Relaxed structures: amorphous In20As12Te68

A learned potential made each cell by melting and quenching, and DFT then relaxed it at 0 K.

A cell of the glass, with its volume free (12 As, 20 In and 68 Te atoms), relaxed in r2SCAN+rVV10:
100
Lattice="15.1856 0 0 0 15.1856 0 0 0 15.1856" pbc="T T T"
As 7.305 2.424 0.04
Te 14.023 14.768 0.006
In 11.935 12.821 0.12
Te 1.661 7.601 0.438
Te 13.39 10.405 0.633
In 9.013 5.938 0.781
In 13.288 2.305 0.912
Te 4.722 3.502 0.919
Te 13.21 6.443 1.086
Te 8.5 10.688 1.287
Te 6.598 7.557 1.539
Te 9.604 13.603 1.46
Te 10.476 1.123 1.746
Te 4.163 10.834 1.809
As 1.827 12.074 1.82
In 11.024 9.67 1.996
In 3.74 15.089 2.467
Te 1.988 5.754 2.575
Te 6.454 0.298 2.737
Te 11.057 6.98 2.795
Te 8.607 4.045 2.903
In 6.051 5.075 2.92
Te 0.292 10.121 2.997
Te 13.264 14.138 3.099
Te 2.22 2.168 3.24
In 14.498 5.304 3.605
Te 13.288 2.795 3.69
Te 2.278 13.336 4.122
In 0.138 0.487 4.212
Te 7.854 7.979 4.196
Te 11.247 10.817 4.631
In 13.869 11.893 4.657
Te 6.244 10.096 4.89
In 2.679 6.991 5.083
Te 2.501 9.848 5.137
Te 14.004 7.651 5.153
Te 6.222 1.491 5.303
Te 7.884 12.411 5.282
Te 9.835 0.268 5.448
Te 4.995 5.408 5.598
In 3.602 2.847 5.705
Te 0.847 3.978 6.229
In 11.718 8.581 6.644
Te 5.623 13.46 6.727
Te 14.159 0.328 6.847
Te 9.963 4.648 6.803
As 11.694 14.403 6.949
Te 12.714 4.297 7.038
Te 8.896 8.262 7.088
Te 15.119 12.673 7.097
Te 3.087 0.398 7.192
Te 0.97 6.537 7.401
Te 1.044 9.878 7.486
In 9.069 11.057 7.535
In 9.172 2.004 7.605
Te 11.811 11.123 8.29
As 4.299 8.255 8.41
As 5.552 11.299 8.352
Te 6.573 2.347 8.547
Te 11.14 0.606 9.195
Te 1.39 0.24 9.341
Te 3.066 6.079 9.287
Te 12.079 7.37 9.437
In 9.652 5.732 9.486
Te 6.926 14.909 9.531
In 12.683 3.098 9.581
Te 6.846 5.74 9.944
As 6.295 8.253 9.857
Te 7.702 11.741 9.872
Te 3.615 12 9.919
As 2.936 9.433 10.166
As 10.809 9.544 10.242
Te 0.215 3.685 10.385
Te 14.145 11.448 10.596
Te 10.538 3.688 11.205
Te 3.172 0.712 11.418
Te 14.623 5.94 11.834
Te 8.158 0.321 11.985
Te 4.676 8.528 12.051
As 12.348 10.191 12.085
Te 13.874 0.055 12.377
Te 3.759 4.397 12.45
Te 8.347 8.405 12.541
In 0.879 1.839 12.567
Te 10.823 12.324 12.619
Te 0.432 12.491 12.66
Te 6.096 12.479 12.973
As 6.092 1.091 13.41
Te 1.62 9.964 13.362
Te 7.556 4.549 13.648
In 1.45 5.494 13.707
In 8.494 10.949 13.69
Te 10.487 7.599 14.052
In 4.168 10.76 14.17
Te 9.957 1.804 14.306
As 5.137 5.472 14.384
Te 11.709 4.275 14.873
As 5.869 14.307 14.913
Te 3.237 14.445 14.951
Te 0.832 3.021 15.091

A cell of the glass, with its volume free (12 As, 20 In and 68 Te atoms), relaxed in r2SCAN+rVV10:
100
Lattice="15.2091 0 0 0 15.2091 0 0 0 15.2091" pbc="T T T"
Te 9.729 14.923 0.247
In 4.637 10.299 0.695
As 13.634 13.798 0.737
Te 9.701 5.903 0.812
As 1.124 0.885 0.97
Te 13.381 4.842 1.088
Te 2.922 2.903 1.227
Te 5.776 4.547 1.261
As 13.27 7.395 1.547
Te 2.041 10.208 1.688
Te 5.9 12.753 1.656
Te 5.93 8.154 1.963
Te 2.487 14.277 2.364
Te 13.534 11.824 2.453
Te 12.548 0.79 2.65
Te 7.216 1.377 2.589
Te 10.662 7.62 2.686
As 15.018 1.849 2.849
In 4.434 1.186 2.887
Te 7.399 11.36 3.556
Te 14.777 7.753 3.693
Te 3.188 11.116 4.015
Te 9.752 12.85 3.974
Te 11.337 3.638 4.138
Te 0.417 5.241 4.202
Te 4.303 6.3 4.539
Te 1.022 0.249 4.664
In 14.259 13.209 4.766
In 6.863 3.009 4.911
Te 7.364 5.807 4.972
Te 10.255 5.979 5.195
Te 12.11 14.903 5.309
Te 4.157 2.367 5.483
In 4.132 8.951 5.509
Te 5.751 13.43 5.583
In 13.621 4.028 5.788
Te 12.179 9.408 5.914
In 8.386 14.139 6.019
Te 9.377 9.634 6.101
Te 8.929 1.689 6.375
As 2.728 5.486 6.541
Te 0.039 11.606 6.795
Te 2.36 13.237 6.967
Te 14.977 1.899 7.117
Te 1.822 8.022 7.165
Te 6.175 9.967 7.171
Te 4.977 0.147 7.558
Te 12.845 5.731 7.96
As 6.899 7.596 8.112
As 9.384 7.967 8.138
Te 11.887 13.594 8.193
In 12.238 10.813 8.311
Te 4.159 4.69 8.593
In 1.6 3.387 8.778
Te 9.034 13.484 8.763
Te 8.358 4.51 9.115
In 8.694 1.34 9.156
Te 3.186 8.783 9.444
In 1.86 14.124 9.529
Te 0.028 5.652 9.723
In 11.112 4.471 9.796
Te 6.051 13.712 9.803
Te 9.893 9.943 9.881
Te 11.364 1.671 10.07
Te 14.124 9.944 10.331
Te 14.427 14.793 10.43
Te 2.721 1.428 10.646
Te 6.115 8.07 10.624
Te 6.936 0.7 11.223
Te 2.62 12.018 11.199
Te 2.577 6.564 11.297
In 11.828 8.754 11.613
In 7.775 4.706 11.825
In 13.801 12.37 11.772
Te 14.192 3.169 11.963
Te 11.671 5.966 12.197
Te 8.366 7.44 12.231
As 0.599 0.956 12.283
Te 11.12 13.084 12.453
Te 5.132 4.114 12.553
In 10.816 0.856 12.841
Te 7.52 11.398 12.907
Te 4.745 9.761 13.156
As 2.375 8.356 13.318
Te 2.206 13.59 13.41
Te 1.697 4.762 13.647
Te 9.111 3.097 13.739
In 14.209 5.731 13.754
Te 13.228 1.639 14.123
Te 15.154 12.112 14.237
Te 14.74 8.485 14.315
Te 11.983 9.603 14.31
Te 5.02 0.136 14.385
As 5.248 6.098 14.404
In 7.299 13.696 14.526
In 6.467 2.502 14.714
Te 9.062 10.412 14.969
As 2.904 6.637 15.063
In 7.782 7.794 15.107
As 11.377 12.825 15.105

A cell of the glass, with its volume free (12 As, 20 In and 68 Te atoms), relaxed in r2SCAN+rVV10:
100
Lattice="15.0959 0 0 0 15.0959 0 0 0 15.0959" pbc="T T T"
As 2.641 2.114 0.103
Te 10.333 4.043 0.128
Te 8.23 6.345 0.332
Te 6.129 0.743 0.456
Te 13.274 6.22 1.039
In 5.706 7.69 0.964
In 14.177 1.578 1.348
Te 4.004 5.339 1.434
As 6.981 3.12 1.479
Te 1.001 3.644 1.524
Te 0.361 14.135 1.458
In 0.056 8.259 1.576
Te 6.067 10.599 1.659
Te 10.887 10.564 1.762
Te 8.931 14.614 1.816
As 9.354 2.613 2.138
Te 2.704 8.973 2.144
In 8.444 11.754 2.513
Te 5.268 14.217 2.512
Te 11.535 14.187 2.795
In 2.55 14.984 2.965
Te 14.595 11.622 3.158
Te 12.307 1.644 3.449
Te 10.96 7.662 3.421
Te 6.581 6.689 3.615
Te 6.35 2.829 4.005
Te 2.958 2.282 4.42
As 8.843 3.827 4.362
Te 14.454 8.97 4.39
Te 8.476 8.479 4.472
Te 11.772 5.145 4.598
In 7.465 0.094 4.684
As 2.093 9.051 4.744
Te 14.805 5.665 4.903
Te 2.636 13.017 5.15
Te 8.43 12.511 5.233
Te 2.676 6.484 5.278
Te 0.112 2.97 5.52
As 0.154 12.267 5.64
Te 11.379 13.399 5.722
Te 9.546 1.825 5.947
Te 5.031 10.194 6.008
Te 13.996 14.512 6.105
In 3.243 0.412 6.561
Te 5.802 14.446 7.112
Te 6.69 8.297 7.22
Te 12.913 2.474 7.259
Te 10.324 9.948 7.372
In 11.777 5.11 7.529
Te 5.478 4.018 7.593
Te 9.256 6.306 8.056
In 2.564 7.002 8.103
Te 13.209 7.441 8.167
Te 1.265 9.502 8.221
Te 12.375 11.555 8.284
Te 1.56 0.823 8.707
In 6.131 1.574 8.713
In 3.92 10.342 8.656
As 8.237 11.057 8.732
Te 1.294 4.584 8.958
Te 9.005 1.926 9.211
In 7.58 4.561 9.399
Te 4.998 7.68 9.466
As 13.954 2.256 9.686
Te 9.664 13.15 9.726
In 10.816 8.152 9.87
Te 1.45 13.04 10.081
Te 12.68 15.083 10.081
In 14.26 5.887 10.278
Te 5.519 11.795 10.498
Te 12.176 3.998 10.644
Te 8.389 9.503 10.865
Te 12.667 10.293 10.863
In 2.448 2.79 10.985
As 7.628 14.06 11.183
Te 4.992 1.412 11.312
In 3.81 13.893 11.327
Te 1.728 10.573 11.611
Te 8.826 1.298 12.062
Te 7.021 4.69 12.122
Te 10.707 6.388 12.267
Te 14.93 7.656 12.294
In 10.408 11.411 12.31
Te 14.486 13.307 12.435
In 11.561 0.557 12.603
Te 3.049 5.201 12.6
As 8.092 6.953 12.892
Te 1.203 1.359 13.136
Te 4.969 8.537 13.398
Te 7.96 12.782 13.464
In 5.524 11.197 13.926
As 1.13 11.783 13.863
In 12.456 7.971 14.01
Te 12.018 13.284 14.056
Te 3.648 13.353 14.081
Te 12.697 2.596 14.204
Te 0.585 5.596 14.187
As 4.351 3.846 14.453
Te 9.936 9.52 14.51
Te 14.051 10.237 14.964

A cell of the glass, with its volume free (12 As, 20 In and 68 Te atoms), relaxed in r2SCAN+rVV10:
100
Lattice="15.1784 0 0 0 15.1784 0 0 0 15.1784" pbc="T T T"
Te 0.936 1.272 0.057
Te 13.899 9.185 0.273
In 1.422 9.952 0.695
Te 2.333 12.632 0.733
Te 12.101 5.758 0.833
Te 5.669 10.122 0.846
Te 7.082 1.453 1.058
Te 1.338 5.141 1.209
Te 10.024 10.857 1.346
In 7.441 7.887 1.379
Te 13.555 12.429 1.44
As 8.289 12.844 1.668
Te 13.13 1.545 2.014
Te 6.067 5.54 2.026
Te 10.228 14.665 1.988
In 3.405 6.79 2.241
Te 9.488 3.835 2.316
Te 3.204 1.067 2.796
Te 9.332 8.91 3.194
As 11.691 12.816 3.221
Te 0.391 13.782 3.204
Te 2.054 9.191 3.397
In 1.905 3.438 3.469
As 11.875 3.44 3.475
In 4.565 10.505 3.496
Te 14.524 6.395 4.444
Te 5.255 13.042 4.439
As 7.669 11.927 4.656
Te 6.034 1.838 4.839
Te 13.897 10.166 4.826
Te 13.313 14.55 4.765
Te 3.678 5.268 4.855
In 8.403 3.479 5
Te 14.777 3.691 5.106
Te 2.299 14.854 5.127
Te 10.784 1.787 5.265
Te 5.656 8.642 5.306
Te 11.164 6.152 5.474
Te 8.41 6.139 5.787
In 1.534 6.489 6.19
Te 9.034 13.532 6.218
Te 9.259 9.431 6.546
As 6.91 10.549 6.611
In 0.726 10.45 6.754
Te 12.516 11.29 6.94
In 7.155 0.245 6.985
Te 4.463 2.574 7.285
Te 2.932 8.775 7.353
In 12.163 2.646 7.599
Te 1.518 12.96 7.579
In 14.071 13.938 7.595
Te 11.976 5.382 8.017
Te 14.649 1.524 8.16
Te 4.587 15.092 8.228
Te 8.023 2.505 8.453
Te 13.892 9.505 8.731
Te 0.789 5.705 8.755
Te 5.852 5.909 8.828
Te 10.099 8.577 9.106
Te 10.282 1.115 9.244
As 1.377 8.121 9.456
Te 5.812 9.712 9.648
Te 12.421 13.516 9.958
Te 3.114 3.321 10.081
In 8.052 6.95 10.197
As 5.801 12.27 10.196
Te 8.314 12.906 10.473
As 5.633 4.073 10.72
As 2.666 11.89 11.005
In 4.033 0.851 11.142
Te 13.209 4.643 11.069
In 13.57 11.187 11.053
Te 3.337 8.076 11.212
In 9.346 10.427 11.197
Te 1.68 14.353 11.229
In 11.22 2.683 11.434
Te 8.785 4.54 11.445
Te 13.57 0.616 11.573
Te 12.38 7.289 12.069
Te 6.657 1.031 12.198
Te 7.162 8.823 12.196
Te 0.774 10.883 12.563
Te 4.742 12.113 12.652
Te 1.384 6.91 12.852
Te 11.616 10.245 12.861
Te 5.296 5.438 13.007
Te 14.745 2.908 13.201
Te 10.189 1.947 13.906
In 2.672 4.591 13.881
In 0.667 13.734 13.91
As 9.369 4.862 14.002
Te 13.072 14.227 13.968
Te 3.404 1.864 14.092
Te 8.106 13.172 14.201
As 13.833 6.782 14.304
Te 9.039 7.631 14.269
As 6.12 14.909 14.411
Te 3.664 8.435 14.85
In 6.976 3.97 14.868
In 12.495 3.134 15.023

A cell of the glass, with its volume free (12 As, 20 In and 68 Te atoms), relaxed in r2SCAN+rVV10:
100
Lattice="15.2557 0 0 0 15.2557 0 0 0 15.2557" pbc="T T T"
As 0.772 6.259 0.07
In 5.161 3.117 0.21
In 7.278 12.637 0.166
Te 10.387 1.835 0.257
As 13.608 5.739 0.401
As 12.796 13.306 0.525
Te 10.373 4.723 0.931
Te 4.372 9.28 1.07
Te 6.937 6.738 1.196
Te 6.892 1.119 1.346
Te 4.744 12.276 1.446
Te 1.42 4.25 1.593
Te 12.339 10.998 1.583
Te 4.104 5.265 1.668
As 0.572 8.177 1.752
Te 0.007 0.21 2.095
As 13.443 7.65 2.077
Te 8.994 13.558 2.323
As 12.675 14.979 2.389
Te 1.072 12.967 2.492
Te 4.727 15.11 2.489
In 9.587 10.741 2.622
Te 8.373 4.187 3.003
In 10.075 1.892 3.103
Te 15.114 6.643 3.924
Te 12.553 3.074 4.115
Te 9.818 6.725 4.111
Te 7.095 10.489 4.26
Te 2.855 10.499 4.488
Te 12.602 13.559 4.542
Te 2.157 2.308 4.642
Te 5.497 6.827 4.837
Te 10.918 9.311 4.79
In 7.845 13.333 4.946
Te 6.149 3.286 5.237
As 0.219 0.638 5.337
Te 1.548 13.617 5.349
Te 5.056 13.87 5.382
Te 9.139 0.787 5.509
In 0.766 8.94 5.463
In 11.979 0.746 5.847
In 11.524 5.093 5.9
In 4.373 1.295 6.08
Te 2.179 5.1 6.104
Te 13.846 10.606 6.135
Te 7.839 6.933 6.229
In 4.396 8.974 6.321
As 8.606 9.708 6.428
Te 9.242 12.441 7.255
Te 13.493 6.086 7.632
Te 2.137 7.635 7.598
In 15.191 12.677 7.614
Te 9.951 3.529 7.738
In 7.098 3.184 7.881
Te 0.194 0.498 8.047
In 13.05 8.808 8.179
Te 4.425 13.09 8.192
Te 12.97 1.723 8.27
Te 6.39 9.231 8.351
In 3.051 4.073 8.565
Te 3.721 1.382 8.807
In 6.892 11.998 8.791
Te 5.585 5.414 8.967
Te 10.371 8.908 8.968
Te 1.9 11.254 9.076
Te 6.901 0.827 9.39
Te 12.813 13.14 9.465
Te 9.615 0.147 9.685
Te 0.561 4.078 10.088
Te 9.651 4.985 10.168
Te 15.023 9.707 10.233
In 10.695 11.356 10.302
Te 0.435 6.553 11.303
Te 12.882 6.693 11.403
Te 8.066 11.625 11.384
As 14.152 11.916 11.408
Te 11.425 3.494 11.731
In 6.022 5.809 11.742
As 9.86 1.349 11.997
Te 0.288 0.585 12.195
Te 4.451 10.755 12.245
Te 8.412 7.262 12.264
As 11.788 15.104 12.529
Te 1.73 2.882 12.567
Te 12.099 11.029 12.74
Te 3.487 6.293 12.797
Te 7.152 13.916 12.847
Te 6.799 3.366 13.118
Te 4.404 15.213 13.211
Te 13.388 1.502 13.796
In 3.052 8.912 13.751
Te 12.674 7.63 14.032
In 3.605 12.67 14.029
Te 0.351 9.748 14.27
In 8.312 5.415 14.373
As 6.372 8.618 14.689
Te 0.845 12.488 14.669
Te 10.531 14.126 14.657
Te 2.838 1.534 14.989
Te 8.568 10.081 15.156

A cell of the glass, with its volume free (12 As, 20 In and 68 Te atoms), relaxed in r2SCAN+rVV10:
100
Lattice="15.1599 0 0 0 15.1599 0 0 0 15.1599" pbc="T T T"
Te 7.334 6.896 0.028
Te 4.905 1.228 0.14
As 15.136 3.618 0.12
Te 14.59 1.063 0.512
Te 8.809 11.562 0.582
In 9.531 2.857 0.746
In 13.689 9.672 0.74
Te 6.967 14.486 0.662
In 4.842 8.192 0.767
In 10.892 13.361 1.052
Te 1.271 10.083 1.339
Te 6.821 3.306 1.445
Te 11.52 4.636 1.702
Te 5.151 10.739 1.788
Te 2.147 13.652 2.044
Te 13.291 12.479 2.138
In 12.795 2.126 2.366
Te 10.356 0.642 2.484
Te 0.951 4.075 2.637
In 9.132 9.637 2.596
Te 11.862 8.575 2.683
As 2.194 0.999 2.763
Te 14.492 6.33 2.861
Te 3.959 6.562 2.936
Te 7.884 7.149 3.043
In 1.523 8.103 3.504
As 4.489 1.44 3.728
As 12.4 10.916 4.167
Te 7.809 14.069 4.475
Te 14.996 10.487 4.633
Te 5.002 14.151 4.602
Te 0.683 0.38 4.817
Te 14.134 2.754 4.895
Te 3.469 10.391 4.851
Te 7.814 11.002 4.933
In 4.829 7.905 5.344
Te 3.651 2.963 5.697
Te 7.63 8.1 5.741
Te 11.912 13.308 5.928
Te 6.785 3.792 6.011
Te 1.316 6.372 6.021
Te 9.383 4.911 6.168
Te 12.744 5.503 6.366
Te 12.03 1.639 6.673
Te 11.111 8.931 6.667
In 9.962 11.459 6.834
Te 14.849 9.829 7.315
Te 8.374 0.133 7.38
Te 2.618 10.879 7.447
In 5.602 14.732 7.401
Te 3.597 6.668 7.559
As 11.225 3.922 7.786
In 13.737 12.448 7.906
Te 0.874 14.044 8.027
Te 3.792 1.575 8.207
Te 5.229 12.038 8.17
In 14.649 6.178 8.429
In 6.043 3.699 8.761
As 7.629 8.443 8.924
Te 0.782 3.626 9.019
Te 8.825 12.359 9.211
In 14.815 1.057 9.32
In 11.682 9.22 9.369
Te 8.322 5.965 9.599
Te 8.191 1.935 9.714
Te 12.095 0.662 9.822
Te 5.316 8.543 10.036
Te 12.725 11.617 10.354
Te 1.343 7.198 10.537
Te 12.584 6.856 10.577
Te 9.124 9.882 10.622
Te 1.494 11.68 10.637
In 4.047 12.803 10.649
Te 4.45 4.528 10.969
Te 6.966 14.856 11.131
Te 3.845 0.407 11.288
As 14.709 13.558 11.686
In 0.699 4.646 11.757
Te 0.993 0.707 11.91
As 14.398 8.388 11.941
As 7.815 6.136 12.201
Te 6.189 11.932 12.254
Te 13.25 3.736 12.424
As 6.49 4.05 12.546
As 6.292 8.149 12.458
Te 12.588 0.247 12.617
Te 9.734 2.551 13.177
Te 1.736 10.484 13.234
Te 3.866 7.541 13.348
Te 10.721 13.392 13.325
In 8.48 0.091 13.492
Te 12.127 9.865 13.532
Te 2.243 3.741 13.987
Te 14.962 12.459 14.042
Te 10.47 7.765 14.089
In 12.424 5.678 14.287
Te 14.843 7.149 14.269
Te 2.987 14.284 14.589
As 5.658 4.89 14.806
In 5.155 12.428 14.758
